Relaxed point defects in Ca3Mg4Si4 (Immm)

Each is one defect in a periodic cell, named by the atoms that it adds and removes. Nearby atoms may have rearranged, and its site needn't be the most stable one. Unless it was free, the lattice is the bulk crystal's, which may come from another functional.

One Ca vacancy (Ca14Mg20Si20), relaxed in r2SCAN:
54
Lattice="0 7.2438 -8.9613 7.4206 10.8657 -2.2403 7.4206 -10.8657 2.2403" pbc="T T T"
Mg 4.868 8.683 -8.974
Mg 9.998 8.698 -8.987
Si 7.431 9.649 -8.981
Si 3.227 10.889 -8.964
Si 11.636 10.88 -8.975
Si 7.423 12.09 -8.978
Mg 4.88 13.037 -8.954
Mg 9.961 13.087 -8.951
Mg 2.501 5.269 -6.918
Ca 5.651 10.82 -6.753
Ca 7.416 0.007 -6.735
Ca 9.161 3.603 -6.708
Ca 5.668 3.655 -6.717
Mg 12.267 5.125 -6.71
Si 4.34 7.242 -6.685
Ca 7.451 7.274 -6.695
Si 10.598 7.296 -6.697
Ca 9.161 10.861 -6.739
Mg 9.919 -1.668 -4.712
Si 7.386 12.088 -4.559
Mg 4.88 -1.467 -4.501
Mg 9.953 1.397 -4.469
Mg 4.864 1.479 -4.493
Si 7.421 2.399 -4.493
Ca 0.008 3.622 -4.481
Si 3.184 3.622 -4.481
Si 11.602 3.622 -4.481
Si 7.421 4.845 -4.468
Mg 4.864 5.765 -4.468
Mg 9.953 5.847 -4.492
Mg 4.88 8.711 -4.46
Si 7.397 9.661 -4.541
Si 7.386 -4.844 -4.402
Si 7.397 -2.417 -4.42
Mg 9.919 8.912 -4.25
Si 10.598 -0.052 -2.264
Si 4.34 0.002 -2.277
Ca 7.451 -0.03 -2.267
Mg 12.267 2.119 -2.252
Ca 9.161 3.641 -2.254
Ca 5.651 -3.576 -2.208
Ca 9.161 -3.617 -2.222
Ca 5.668 3.589 -2.244
Ca 7.416 7.237 -2.227
Mg 2.501 1.975 -2.043
Mg 4.88 -5.793 -0.007
Mg 9.961 -5.843 -0.01
Si 7.423 -4.846 0.017
Si 3.227 -3.645 0.002
Si 11.636 -3.636 0.014
Si 7.431 -2.405 0.02
Mg 9.998 -1.455 0.026
Mg 4.868 -1.44 0.012
Ca 13.297 0 0

One Mg vacancy (Ca15Mg19Si20), relaxed in r2SCAN:
54
Lattice="0 7.2438 -8.9613 7.4206 10.8657 -2.2403 7.4206 -10.8657 2.2403" pbc="T T T"
Mg 10.04 8.702 -8.969
Si 7.528 9.558 -8.954
Si 3.126 10.865 -8.961
Si 11.675 10.865 -9.015
Si 7.415 12.008 -8.969
Mg 9.963 13.026 -9.001
Mg 4.852 12.965 -8.948
Ca 5.613 10.503 -6.91
Ca 5.663 3.721 -6.753
Ca 7.414 0.015 -6.736
Ca 9.143 3.596 -6.696
Mg 2.564 5.111 -6.686
Mg 12.296 5.075 -6.683
Ca 7.433 7.22 -6.693
Si 10.629 7.225 -6.709
Ca 9.167 10.855 -6.738
Ca 7.398 14.46 -6.737
Si 4.233 7.226 -6.61
Si 7.422 -4.854 -4.472
Si 7.416 -2.411 -4.492
Mg 4.862 -1.457 -4.502
Mg 9.97 -1.508 -4.495
Mg 9.954 1.433 -4.503
Mg 4.85 1.465 -4.543
Si 7.39 2.396 -4.451
Si 3.142 3.584 -4.468
Si 11.613 3.623 -4.478
Mg 10.004 8.742 -4.494
Si 7.423 9.609 -4.492
Si 7.402 12.036 -4.525
Si 7.394 4.82 -4.415
Mg 4.843 5.71 -4.366
Mg 9.955 5.794 -4.437
Mg 4.87 8.656 -4.428
Si 4.233 0.022 -2.319
Mg 12.307 2.099 -2.328
Ca 9.155 -3.622 -2.225
Ca 5.67 -3.533 -2.201
Ca 7.431 -0.013 -2.24
Si 10.62 -0.038 -2.248
Mg 2.517 2.124 -2.236
Ca 9.155 3.568 -2.236
Ca 7.422 7.212 -2.21
Ca 5.593 3.257 -2.026
Mg 4.867 -5.77 -0.013
Mg 9.946 -5.791 0.035
Si 7.401 -4.808 0.001
Si 3.245 -3.54 0.007
Si 7.426 -2.356 0.015
Mg 9.975 -1.474 0.027
Mg 4.956 -1.108 0.008
Ca 1.795 0.011 -0.002
Ca 13.129 -0.022 -0.003
Si 11.631 -3.622 0.054

One Si vacancy (Ca15Mg20Si19), relaxed in r2SCAN:
54
Lattice="0 7.2438 -8.9613 7.4206 10.8657 -2.2403 7.4206 -10.8657 2.2403" pbc="T T T"
Si 7.421 9.602 -8.957
Si 3.188 10.877 -8.952
Si 11.653 10.877 -8.952
Mg 4.887 13.015 -8.952
Mg 9.954 13.015 -8.952
Ca 1.69 7.172 -8.899
Ca 13.151 7.172 -8.899
Mg 4.856 8.716 -8.945
Mg 9.985 8.716 -8.945
Si 7.421 12.073 -8.935
Ca 7.421 0.153 -6.759
Ca 7.421 14.471 -6.77
Ca 5.709 3.632 -6.736
Ca 9.133 3.632 -6.736
Mg 2.512 5.02 -6.714
Mg 12.329 5.02 -6.714
Si 4.134 7.256 -6.725
Ca 7.421 7.272 -6.719
Si 10.708 7.256 -6.725
Ca 5.72 10.88 -6.695
Ca 9.122 10.88 -6.695
Si 7.421 -5.069 -4.476
Mg 4.917 -1.403 -4.48
Mg 9.924 -1.403 -4.48
Mg 4.899 1.479 -4.471
Mg 9.942 1.479 -4.471
Si 7.421 2.423 -4.485
Si 3.215 3.603 -4.464
Si 11.626 3.603 -4.464
Si 7.421 4.905 -4.513
Mg 4.86 5.779 -4.49
Mg 9.982 5.779 -4.49
Mg 4.86 8.705 -4.486
Mg 9.981 8.705 -4.486
Si 7.421 9.617 -4.474
Si 7.421 12.09 -4.364
Ca 5.729 -3.677 -2.294
Ca 9.112 -3.677 -2.294
Si 4.226 0.001 -2.238
Si 10.615 0.001 -2.238
Ca 7.421 0.149 -2.187
Mg 2.541 2.148 -2.205
Mg 12.3 2.148 -2.205
Ca 5.721 3.639 -2.244
Ca 9.12 3.639 -2.244
Ca 7.421 7.224 -2.193
Si 7.421 -2.373 -0.1
Mg 4.877 -5.781 -0.011
Mg 9.965 -5.781 -0.011
Si 7.421 -4.841 0.003
Si 3.223 -3.636 -0.009
Si 11.618 -3.636 -0.009
Mg 4.871 -1.472 -0.021
Mg 9.971 -1.472 -0.021
